Relaxed surfaces of ScHf5N3 (C2/m)

Miller indices refer to the conventional cell with roughly a = 10.0 Å, b = 7.5 Å, c = 8.2 Å, beta = 116.0°. A slab's termination, or an adsorbate's site, needn't be the most stable one. Unless it was free, the lattice is the bulk crystal's, which may come from another functional.

A (001) slab with O added as an adsorbate (Hf20N12OSc4), relaxed in r2SCAN with the first 18 atoms held:
37
Lattice="6.2419 0 0 -1.7311 5.9971 0 0 0 28.7835" pbc="T T F"
N 3.784 1.848 6.725
Sc -1.16 5.568 7.291
N 0.543 4.287 7.377
Hf -0.717 2.487 7.583
Hf 1.923 5.996 7.583
Hf 2.331 2.941 7.678
N 5.436 0.606 8.694
Hf 0.524 4.3 9.755
Hf 0.965 1.191 9.91
N 2.311 2.957 9.928
Hf 3.634 4.739 9.91
Sc 4.078 1.628 10.15
N -0.825 5.316 11.15
Hf 2.208 3.034 12.15
N 4.01 1.678 12.396
Hf -0.902 3.446 12.396
Hf 0.95 5.908 12.396
Hf 5.813 0.322 12.642
N 0.874 4.038 13.643
Sc 3.942 1.732 14.628
N 5.712 0.397 14.863
Hf 0.816 2.166 14.869
Hf 2.651 4.612 14.872
Hf -0.485 5.054 15.082
N 2.578 2.753 16.073
Hf 5.637 0.455 17.13
Hf 2.497 0.896 17.322
Hf 4.329 3.347 17.329
N -0.58 5.125 17.324
Sc 1.22 3.765 17.541
N 4.271 1.475 18.446
Hf -0.615 5.159 19.476
Hf -0.253 2.093 19.796
Hf 2.427 5.64 19.788
N 1.161 3.811 19.913
Hf 2.93 2.469 19.961
O 4.388 1.382 20.982

A (001) slab with O added as an adsorbate (Hf20N12OSc4), relaxed in r2SCAN with the first 18 atoms held:
37
Lattice="6.2419 0 0 -1.7311 5.9971 0 0 0 28.7835" pbc="T T F"
N 3.784 1.848 6.725
Sc -1.16 5.568 7.291
N 0.543 4.287 7.377
Hf -0.717 2.487 7.583
Hf 1.923 5.996 7.583
Hf 2.331 2.941 7.678
N 5.436 0.606 8.694
Hf 0.524 4.3 9.755
Hf 0.965 1.191 9.91
N 2.311 2.957 9.928
Hf 3.634 4.739 9.91
Sc 4.078 1.628 10.15
N -0.825 5.316 11.15
Hf 2.208 3.034 12.15
N 4.01 1.678 12.396
Hf -0.902 3.446 12.396
Hf 0.95 5.908 12.396
Hf 5.813 0.322 12.642
N 0.877 4.038 13.644
Sc 3.964 1.757 14.637
N 5.717 0.394 14.863
Hf 0.832 2.143 14.855
Hf 2.627 4.628 14.887
Hf -0.51 5.022 15.079
N 2.578 2.757 16.073
Hf 5.687 0.516 17.13
Hf 2.552 0.813 17.246
N -0.585 5.094 17.326
Hf 4.244 3.359 17.383
Sc 1.135 3.666 17.523
N 4.258 1.48 18.534
Hf -0.554 5.336 19.545
Hf 2.466 5.439 19.526
N 1.086 3.784 19.84
Hf -0.333 2.1 19.878
Hf 2.712 2.225 19.949
O 1.209 1.038 20.736

A (001) slab with O added as an adsorbate (Hf20N12OSc4), relaxed in r2SCAN with the first 18 atoms held:
37
Lattice="6.2419 0 0 -1.7311 5.9971 0 0 0 28.7835" pbc="T T F"
N 3.784 1.848 6.725
Sc -1.16 5.568 7.291
N 0.543 4.287 7.377
Hf -0.717 2.487 7.583
Hf 1.923 5.996 7.583
Hf 2.331 2.941 7.678
N 5.436 0.606 8.694
Hf 0.524 4.3 9.755
Hf 0.965 1.191 9.91
N 2.311 2.957 9.928
Hf 3.634 4.739 9.91
Sc 4.078 1.628 10.15
N -0.825 5.316 11.15
Hf 2.208 3.034 12.15
N 4.01 1.678 12.396
Hf -0.902 3.446 12.396
Hf 0.95 5.908 12.396
Hf 5.813 0.322 12.642
N 0.869 4.041 13.642
Sc 3.934 1.734 14.638
N 5.712 0.398 14.856
Hf 0.819 2.167 14.86
Hf 2.658 4.608 14.858
Hf -0.48 5.058 15.086
N 2.574 2.759 16.071
Hf 5.623 0.463 17.055
Hf 2.494 0.9 17.333
Hf 4.342 3.349 17.328
N -0.569 5.123 17.353
Sc 1.225 3.779 17.532
N 4.317 1.449 18.546
Hf -0.616 5.156 19.57
Hf -0.179 2.071 19.74
Hf 2.469 5.604 19.746
Hf 2.93 2.5 19.866
N 1.178 3.813 19.906
O 5.961 0.212 20.674

A (10-1) slab with O added as an adsorbate (Hf30N18OSc6), relaxed in r2SCAN with the first 33 atoms held:
55
Lattice="7.5041 0 0 0 9.7674 0 0 0 25.6433" pbc="T T F"
Sc 0 8.116 6.328
Hf 0 4.896 6.417
Hf 0 1.63 6.45
N 3.752 4.883 7.727
N 3.752 8.137 7.72
N 0 0.004 7.816
Hf 2.243 0 7.795
Hf 5.262 0 7.795
N 3.752 1.633 7.76
N 0 3.255 7.838
Hf 2.24 3.269 7.773
Hf 5.264 3.269 7.773
N 0 6.507 7.817
Hf 2.247 6.498 7.78
Hf 5.257 6.498 7.78
Hf 0 8.119 9.33
Sc 0 1.638 9.361
Hf 0 4.887 9.353
Hf 3.752 1.616 10.029
Sc 3.752 4.862 10.04
Hf 3.752 8.167 10.025
Hf 1.532 0.02 11.576
Hf 5.972 0.02 11.576
N 0 1.623 11.572
Hf 1.532 3.227 11.567
N 3.752 3.249 11.568
Hf 5.972 3.227 11.567
N 0 4.869 11.561
Hf 1.541 6.507 11.572
N 3.752 6.507 11.572
Hf 5.963 6.507 11.572
N 0 8.144 11.582
N 3.752 9.764 11.575
Hf 3.752 1.622 13.104
Hf 3.752 4.861 13.113
Sc 3.752 8.147 13.104
Sc 0.001 1.618 13.804
Hf 0 4.897 13.796
Hf 0 8.112 13.8
Hf 2.237 3.245 15.349
Hf 5.267 3.245 15.348
N 0 3.266 15.326
N 0 6.487 15.338
Hf 2.264 9.744 15.271
Hf 5.24 9.744 15.27
N 0 9.76 15.314
N 3.752 1.633 15.369
N 3.752 4.878 15.428
Hf 2.242 6.524 15.364
Hf 5.263 6.524 15.364
N 3.752 8.123 15.405
Hf -0.001 1.513 16.821
Sc 0 4.902 16.798
Hf 0 8.232 16.834
O 7.499 9.765 18.083

A (10-1) slab with O added as an adsorbate (Hf30N18OSc6), relaxed in r2SCAN with the first 33 atoms held:
55
Lattice="7.5041 0 0 0 9.7674 0 0 0 25.6433" pbc="T T F"
Sc 0 8.116 6.328
Hf 0 4.896 6.417
Hf 0 1.63 6.45
N 3.752 4.883 7.727
N 3.752 8.137 7.72
N 0 0.004 7.816
Hf 2.243 0 7.795
Hf 5.262 0 7.795
N 3.752 1.633 7.76
N 0 3.255 7.838
Hf 2.24 3.269 7.773
Hf 5.264 3.269 7.773
N 0 6.507 7.817
Hf 2.247 6.498 7.78
Hf 5.257 6.498 7.78
Hf 0 8.119 9.33
Sc 0 1.638 9.361
Hf 0 4.887 9.353
Hf 3.752 1.616 10.029
Sc 3.752 4.862 10.04
Hf 3.752 8.167 10.025
Hf 1.532 0.02 11.576
Hf 5.972 0.02 11.576
N 0 1.623 11.572
Hf 1.532 3.227 11.567
N 3.752 3.249 11.568
Hf 5.972 3.227 11.567
N 0 4.869 11.561
Hf 1.541 6.507 11.572
N 3.752 6.507 11.572
Hf 5.963 6.507 11.572
N 0 8.144 11.582
N 3.752 9.764 11.575
Hf 3.753 1.631 13.105
Hf 3.76 4.862 13.106
Sc 3.756 8.144 13.114
Sc 7.498 1.617 13.789
Hf 7.474 4.898 13.804
Hf 7.497 8.117 13.791
N 7.473 9.763 15.231
N 7.475 3.249 15.326
Hf 2.222 3.261 15.305
Hf 2.226 6.506 15.318
N 7.474 6.503 15.336
N 3.744 1.614 15.397
Hf 5.244 3.249 15.356
N 3.748 4.877 15.423
Hf 5.236 6.518 15.38
N 3.745 8.135 15.447
Hf 5.258 9.748 15.376
Hf 2.234 9.744 15.46
Hf 0.09 1.572 16.757
Sc 0.002 4.9 16.805
Hf 0.085 8.17 16.772
O 1.171 9.764 17.487

A (001) slab with Cl added as an adsorbate (ClHf20N12Sc4), relaxed in r2SCAN with the first 18 atoms held:
37
Lattice="6.2419 0 0 -1.7311 5.9971 0 0 0 28.7835" pbc="T T F"
N 3.784 1.848 6.725
Sc -1.16 5.568 7.291
N 0.543 4.287 7.377
Hf -0.717 2.487 7.583
Hf 1.923 5.996 7.583
Hf 2.331 2.941 7.678
N 5.436 0.606 8.694
Hf 0.524 4.3 9.755
Hf 0.965 1.191 9.91
N 2.311 2.957 9.928
Hf 3.634 4.739 9.91
Sc 4.078 1.628 10.15
N -0.825 5.316 11.15
Hf 2.208 3.034 12.15
N 4.01 1.678 12.396
Hf -0.902 3.446 12.396
Hf 0.95 5.908 12.396
Hf 5.813 0.322 12.642
N 0.874 4.039 13.639
Sc 3.941 1.733 14.649
N 5.715 0.397 14.859
Hf 0.817 2.17 14.861
Hf 2.65 4.611 14.864
Hf -0.485 5.057 15.08
N 2.575 2.758 16.074
Hf 5.619 0.473 17.12
Hf 2.501 0.899 17.346
N -0.591 5.138 17.299
Hf 4.334 3.346 17.354
Sc 1.215 3.774 17.502
N 4.271 1.478 18.565
Hf -0.61 5.161 19.458
Hf -0.157 2.111 19.694
Hf 2.445 5.553 19.685
Hf 2.888 2.507 19.948
N 1.184 3.801 19.884
Cl 4.457 1.332 21.65

A (001) slab with Cl added as an adsorbate (ClHf20N12Sc4), relaxed in r2SCAN with the first 18 atoms held:
37
Lattice="6.2419 0 0 -1.7311 5.9971 0 0 0 28.7835" pbc="T T F"
N 1.187 3.802 6.34
Hf 2.936 2.486 6.356
Hf -0.185 2.092 6.581
Hf 2.45 5.594 6.581
Hf -0.613 5.156 6.766
N 4.271 1.482 7.744
Sc 1.222 3.776 8.736
Hf 2.495 0.897 8.946
Hf 4.341 3.351 8.946
N -0.579 5.131 8.956
Hf 5.632 0.459 9.157
N 2.575 2.758 10.192
Hf -0.482 5.057 11.205
N 5.71 0.4 11.42
Hf 0.814 2.166 11.402
Hf 2.656 4.615 11.402
Sc 3.943 1.729 11.642
N 0.873 4.038 12.642
Hf 5.814 0.334 13.649
N 4.011 1.675 13.879
Hf -0.917 3.454 13.862
Hf 0.952 5.895 13.891
Hf 2.186 3.026 14.128
N -0.839 5.318 15.125
Sc 4.103 1.647 16.074
Hf 0.979 1.176 16.418
N 2.323 2.939 16.4
Hf 3.594 4.741 16.372
Hf 0.47 4.261 16.53
N 5.416 0.59 17.616
Hf 2.312 2.968 18.602
Hf 1.849 5.989 18.639
Hf 5.508 2.426 18.785
N 0.529 4.256 18.914
Sc -1.198 5.497 19.012
N 3.705 1.813 19.522
Cl 0.565 1.368 20.741

A (001) slab with Cl added as an adsorbate (ClHf20N12Sc4), relaxed in r2SCAN with the first 18 atoms held:
37
Lattice="6.2419 0 0 -1.7311 5.9971 0 0 0 28.7835" pbc="T T F"
N 3.784 1.848 6.725
Sc -1.16 5.568 7.291
N 0.543 4.287 7.377
Hf -0.717 2.487 7.583
Hf 1.923 5.996 7.583
Hf 2.331 2.941 7.678
N 5.436 0.606 8.694
Hf 0.524 4.3 9.755
Hf 0.965 1.191 9.91
N 2.311 2.957 9.928
Hf 3.634 4.739 9.91
Sc 4.078 1.628 10.15
N -0.825 5.316 11.15
Hf 2.208 3.034 12.15
N 4.01 1.678 12.396
Hf -0.902 3.446 12.396
Hf 0.95 5.908 12.396
Hf 5.813 0.322 12.642
N 0.873 4.032 13.643
Sc 3.935 1.716 14.64
N 5.712 0.396 14.861
Hf 0.805 2.178 14.887
Hf 2.667 4.607 14.856
Hf -0.473 5.075 15.078
N 2.579 2.768 16.067
Hf 5.613 0.43 17.131
Hf 4.393 3.324 17.278
N -0.576 5.128 17.331
Hf 2.471 0.935 17.354
Sc 1.269 3.834 17.543
N 4.304 1.522 18.54
Hf -0.682 5.112 19.52
Hf -0.089 2.11 19.69
Hf 2.383 5.714 19.73
Hf 3.06 2.67 19.904
N 1.208 3.874 19.889
Cl 1.926 0.849 21.397

A (001) slab with Cl added as an adsorbate (ClHf20N12Sc4), relaxed in r2SCAN with the first 18 atoms held:
37
Lattice="6.2419 0 0 -1.7311 5.9971 0 0 0 28.7835" pbc="T T F"
N 1.187 3.802 6.34
Hf 2.936 2.486 6.356
Hf -0.185 2.092 6.581
Hf 2.45 5.594 6.581
Hf -0.613 5.156 6.766
N 4.271 1.482 7.744
Sc 1.222 3.776 8.736
Hf 2.495 0.897 8.946
Hf 4.341 3.351 8.946
N -0.579 5.131 8.956
Hf 5.632 0.459 9.157
N 2.575 2.758 10.192
Hf -0.482 5.057 11.205
N 5.71 0.4 11.42
Hf 0.814 2.166 11.402
Hf 2.656 4.615 11.402
Sc 3.943 1.729 11.642
N 0.873 4.038 12.642
Hf 5.809 0.326 13.648
N 4.009 1.679 13.883
Hf -0.905 3.451 13.871
Hf 0.944 5.909 13.871
Hf 2.196 3.043 14.132
N -0.833 5.321 15.122
Sc 4.087 1.621 16.085
Hf 0.958 1.196 16.405
N 2.325 2.946 16.367
Hf 3.627 4.745 16.405
Hf 0.502 4.318 16.532
N 5.426 0.614 17.629
Hf 2.317 2.952 18.525
Hf 3.678 0.011 18.768
Hf 5.521 2.46 18.768
N 0.593 4.249 18.954
Sc -1.108 5.529 18.988
N 3.7 1.912 19.52
Cl 5.739 0.379 20.945

A (10-1) slab with Cl added as an adsorbate (ClHf30N18Sc6), relaxed in r2SCAN with the first 33 atoms held:
55
Lattice="7.5041 0 0 0 9.7674 0 0 0 25.6433" pbc="T T F"
Sc 0 8.116 6.328
Hf 0 4.896 6.417
Hf 0 1.63 6.45
N 3.752 4.883 7.727
N 3.752 8.137 7.72
N 0 0.004 7.816
Hf 2.243 0 7.795
Hf 5.262 0 7.795
N 3.752 1.633 7.76
N 0 3.255 7.838
Hf 2.24 3.269 7.773
Hf 5.264 3.269 7.773
N 0 6.507 7.817
Hf 2.247 6.498 7.78
Hf 5.257 6.498 7.78
Hf 0 8.119 9.33
Sc 0 1.638 9.361
Hf 0 4.887 9.353
Hf 3.752 1.616 10.029
Sc 3.752 4.862 10.04
Hf 3.752 8.167 10.025
Hf 1.532 0.02 11.576
Hf 5.972 0.02 11.576
N 0 1.623 11.572
Hf 1.532 3.227 11.567
N 3.752 3.249 11.568
Hf 5.972 3.227 11.567
N 0 4.869 11.561
Hf 1.541 6.507 11.572
N 3.752 6.507 11.572
Hf 5.963 6.507 11.572
N 0 8.144 11.582
N 3.752 9.764 11.575
Hf 3.751 1.621 13.099
Hf 3.751 4.862 13.103
Sc 3.751 8.145 13.103
Sc 0.005 1.612 13.79
Hf 0.003 4.894 13.807
Hf 0.001 8.121 13.795
N 0.001 3.247 15.314
Hf 2.243 3.248 15.347
Hf 5.264 3.248 15.345
N 0.001 6.501 15.319
Hf 2.256 9.744 15.285
Hf 5.251 9.744 15.283
N 3.754 1.625 15.363
N 3.753 4.877 15.421
Hf 2.246 6.519 15.364
Hf 5.26 6.519 15.362
N 3.753 8.129 15.402
N 0.001 9.763 15.361
Hf 0.001 1.623 16.733
Sc 0 4.9 16.798
Hf 0 8.123 16.757
Cl 7.501 0.002 18.716

A (10-1) slab with Cl added as an adsorbate (ClHf30N18Sc6), relaxed in r2SCAN with the first 33 atoms held:
55
Lattice="7.5041 0 0 0 9.7674 0 0 0 25.6433" pbc="T T F"
Sc 0 8.116 6.328
Hf 0 4.896 6.417
Hf 0 1.63 6.45
N 3.752 4.883 7.727
N 3.752 8.137 7.72
N 0 0.004 7.816
Hf 2.243 0 7.795
Hf 5.262 0 7.795
N 3.752 1.633 7.76
N 0 3.255 7.838
Hf 2.24 3.269 7.773
Hf 5.264 3.269 7.773
N 0 6.507 7.817
Hf 2.247 6.498 7.78
Hf 5.257 6.498 7.78
Hf 0 8.119 9.33
Sc 0 1.638 9.361
Hf 0 4.887 9.353
Hf 3.752 1.616 10.029
Sc 3.752 4.862 10.04
Hf 3.752 8.167 10.025
Hf 1.532 0.02 11.576
Hf 5.972 0.02 11.576
N 0 1.623 11.572
Hf 1.532 3.227 11.567
N 3.752 3.249 11.568
Hf 5.972 3.227 11.567
N 0 4.869 11.561
Hf 1.541 6.507 11.572
N 3.752 6.507 11.572
Hf 5.963 6.507 11.572
N 0 8.144 11.582
N 3.752 9.764 11.575
Hf 3.752 1.635 13.099
Hf 3.752 4.857 13.098
Sc 3.752 8.141 13.113
Sc 0 1.606 13.795
Hf 0 4.902 13.814
Hf 0 8.125 13.784
Hf 2.254 3.252 15.27
Hf 5.25 3.252 15.269
N 0 6.512 15.338
N 0 9.759 15.301
N 3.752 1.607 15.362
N 0 3.244 15.379
N 3.752 4.881 15.418
Hf 2.248 6.518 15.36
Hf 5.256 6.518 15.36
N 3.752 8.136 15.425
Hf 2.24 9.748 15.37
Hf 5.265 9.748 15.37
Hf 0 8.13 16.721
Hf -0.001 1.624 16.753
Sc 0 4.904 16.85
Cl 7.502 3.165 18.734

A (001) slab with S added as an adsorbate (Hf20N12SSc4), relaxed in r2SCAN with the first 18 atoms held:
37
Lattice="6.2419 0 0 -1.7311 5.9971 0 0 0 28.7835" pbc="T T F"
N 3.784 1.848 6.725
Sc -1.16 5.568 7.291
N 0.543 4.287 7.377
Hf -0.717 2.487 7.583
Hf 1.923 5.996 7.583
Hf 2.331 2.941 7.678
N 5.436 0.606 8.694
Hf 0.524 4.3 9.755
Hf 0.965 1.191 9.91
N 2.311 2.957 9.928
Hf 3.634 4.739 9.91
Sc 4.078 1.628 10.15
N -0.825 5.316 11.15
Hf 2.208 3.034 12.15
N 4.01 1.678 12.396
Hf -0.902 3.446 12.396
Hf 0.95 5.908 12.396
Hf 5.813 0.322 12.642
N 0.879 4.038 13.642
Sc 3.96 1.742 14.637
N 5.714 0.399 14.87
Hf 0.828 2.151 14.854
Hf 2.639 4.621 14.891
Hf -0.503 5.041 15.073
N 2.568 2.746 16.07
Hf 5.659 0.493 17.147
Hf 2.552 0.836 17.256
Hf 4.286 3.373 17.329
N -0.568 5.129 17.325
Sc 1.152 3.699 17.527
N 4.228 1.45 18.565
Hf -0.567 5.258 19.544
Hf 2.51 5.415 19.719
Hf -0.402 2.179 19.783
N 1.114 3.752 19.806
Hf 2.714 2.268 19.923
S 4.225 3.847 21.156

A (001) slab with S added as an adsorbate (Hf20N12SSc4), relaxed in r2SCAN with the first 18 atoms held:
37
Lattice="6.2419 0 0 -1.7311 5.9971 0 0 0 28.7835" pbc="T T F"
N 3.784 1.848 6.725
Sc -1.16 5.568 7.291
N 0.543 4.287 7.377
Hf -0.717 2.487 7.583
Hf 1.923 5.996 7.583
Hf 2.331 2.941 7.678
N 5.436 0.606 8.694
Hf 0.524 4.3 9.755
Hf 0.965 1.191 9.91
N 2.311 2.957 9.928
Hf 3.634 4.739 9.91
Sc 4.078 1.628 10.15
N -0.825 5.316 11.15
Hf 2.208 3.034 12.15
N 4.01 1.678 12.396
Hf -0.902 3.446 12.396
Hf 0.95 5.908 12.396
Hf 5.813 0.322 12.642
N 0.874 4.038 13.642
Sc 3.941 1.73 14.641
N 5.715 0.397 14.86
Hf 0.814 2.171 14.866
Hf 2.65 4.613 14.866
Hf -0.485 5.06 15.081
N 2.575 2.758 16.077
Hf 5.621 0.467 17.126
Hf 2.503 0.897 17.332
Hf 4.343 3.343 17.332
N -0.587 5.136 17.302
Sc 1.221 3.776 17.517
N 4.264 1.488 18.528
Hf -0.623 5.163 19.452
Hf -0.183 2.118 19.73
Hf 2.425 5.585 19.73
N 1.177 3.81 19.89
Hf 2.932 2.49 19.984
S 4.468 1.334 21.594

A (10-1) slab with S added as an adsorbate (Hf30N18SSc6), relaxed in r2SCAN with the first 33 atoms held:
55
Lattice="7.5041 0 0 0 9.7674 0 0 0 25.6433" pbc="T T F"
Sc 0 8.116 6.328
Hf 0 4.896 6.417
Hf 0 1.63 6.45
N 3.752 4.883 7.727
N 3.752 8.137 7.72
N 0 0.004 7.816
Hf 2.243 0 7.795
Hf 5.262 0 7.795
N 3.752 1.633 7.76
N 0 3.255 7.838
Hf 2.24 3.269 7.773
Hf 5.264 3.269 7.773
N 0 6.507 7.817
Hf 2.247 6.498 7.78
Hf 5.257 6.498 7.78
Hf 0 8.119 9.33
Sc 0 1.638 9.361
Hf 0 4.887 9.353
Hf 3.752 1.616 10.029
Sc 3.752 4.862 10.04
Hf 3.752 8.167 10.025
Hf 1.532 0.02 11.576
Hf 5.972 0.02 11.576
N 0 1.623 11.572
Hf 1.532 3.227 11.567
N 3.752 3.249 11.568
Hf 5.972 3.227 11.567
N 0 4.869 11.561
Hf 1.541 6.507 11.572
N 3.752 6.507 11.572
Hf 5.963 6.507 11.572
N 0 8.144 11.582
N 3.752 9.764 11.575
Hf 3.752 1.63 13.103
Hf 3.759 4.862 13.101
Sc 3.755 8.144 13.11
Sc 7.501 1.608 13.79
Hf 7.481 4.896 13.799
Hf 7.499 8.123 13.792
Hf 2.229 3.259 15.3
N 7.481 3.255 15.312
Hf 2.233 6.506 15.315
N 7.48 6.496 15.319
N 7.493 9.76 15.328
N 3.744 1.622 15.374
Hf 5.247 3.251 15.35
N 3.744 4.877 15.416
Hf 5.241 6.517 15.37
N 3.745 8.127 15.421
Hf 2.244 9.739 15.426
Hf 5.254 9.745 15.356
Hf 0.049 1.62 16.744
Sc 7.486 4.902 16.797
Hf 0.048 8.121 16.768
S 1.349 0.003 18.108

A (10-1) slab with S added as an adsorbate (Hf30N18SSc6), relaxed in r2SCAN with the first 33 atoms held:
55
Lattice="7.5041 0 0 0 9.7674 0 0 0 25.6433" pbc="T T F"
Sc 0 8.116 6.328
Hf 0 4.896 6.417
Hf 0 1.63 6.45
N 3.752 4.883 7.727
N 3.752 8.137 7.72
N 0 0.004 7.816
Hf 2.243 0 7.795
Hf 5.262 0 7.795
N 3.752 1.633 7.76
N 0 3.255 7.838
Hf 2.24 3.269 7.773
Hf 5.264 3.269 7.773
N 0 6.507 7.817
Hf 2.247 6.498 7.78
Hf 5.257 6.498 7.78
Hf 0 8.119 9.33
Sc 0 1.638 9.361
Hf 0 4.887 9.353
Hf 3.752 1.616 10.029
Sc 3.752 4.862 10.04
Hf 3.752 8.167 10.025
Hf 1.532 0.02 11.576
Hf 5.972 0.02 11.576
N 0 1.623 11.572
Hf 1.532 3.227 11.567
N 3.752 3.249 11.568
Hf 5.972 3.227 11.567
N 0 4.869 11.561
Hf 1.541 6.507 11.572
N 3.752 6.507 11.572
Hf 5.963 6.507 11.572
N 0 8.144 11.582
N 3.752 9.764 11.575
Hf 3.751 1.631 13.104
Hf 3.751 4.861 13.106
Sc 3.757 8.142 13.104
Sc 7.501 1.605 13.795
Hf 0.002 4.9 13.812
Hf 7.488 8.124 13.781
Hf 5.25 3.243 15.328
N 7.476 3.248 15.326
Hf 2.237 6.537 15.304
N 7.485 6.505 15.341
Hf 2.221 9.735 15.312
N 7.474 9.755 15.302
N 3.736 1.605 15.376
Hf 2.236 3.248 15.41
N 3.739 4.884 15.439
Hf 5.242 6.519 15.358
N 3.743 8.135 15.405
Hf 5.243 9.744 15.375
Hf 7.48 8.127 16.721
Hf 0.054 1.627 16.774
Sc 0.022 4.879 16.873
S 1.506 3.223 18.005

A (10-1) slab with S added as an adsorbate (Hf30N18SSc6), relaxed in r2SCAN with the first 33 atoms held:
55
Lattice="7.5041 0 0 0 9.7674 0 0 0 25.6433" pbc="T T F"
Sc 0 8.116 6.328
Hf 0 4.896 6.417
Hf 0 1.63 6.45
N 3.752 4.883 7.727
N 3.752 8.137 7.72
N 0 0.004 7.816
Hf 2.243 0 7.795
Hf 5.262 0 7.795
N 3.752 1.633 7.76
N 0 3.255 7.838
Hf 2.24 3.269 7.773
Hf 5.264 3.269 7.773
N 0 6.507 7.817
Hf 2.247 6.498 7.78
Hf 5.257 6.498 7.78
Hf 0 8.119 9.33
Sc 0 1.638 9.361
Hf 0 4.887 9.353
Hf 3.752 1.616 10.029
Sc 3.752 4.862 10.04
Hf 3.752 8.167 10.025
Hf 1.532 0.02 11.576
Hf 5.972 0.02 11.576
N 0 1.623 11.572
Hf 1.532 3.227 11.567
N 3.752 3.249 11.568
Hf 5.972 3.227 11.567
N 0 4.869 11.561
Hf 1.541 6.507 11.572
N 3.752 6.507 11.572
Hf 5.963 6.507 11.572
N 0 8.144 11.582
N 3.752 9.764 11.575
Hf 3.752 1.623 13.105
Hf 3.752 4.862 13.107
Sc 3.752 8.146 13.107
Sc 0 1.615 13.797
Hf 0 4.896 13.796
Hf 0 8.116 13.798
Hf 2.242 3.249 15.335
Hf 5.262 3.249 15.335
N 0 3.268 15.319
N 0 6.483 15.325
Hf 2.256 9.743 15.299
Hf 5.248 9.743 15.299
N 3.752 1.631 15.37
N 3.752 4.877 15.421
Hf 2.246 6.519 15.352
Hf 5.258 6.519 15.352
N 3.752 8.124 15.408
N 0 9.761 15.354
Hf 0 1.587 16.769
Sc 0 4.904 16.796
Hf 0 8.157 16.791
S 0 0.005 18.623
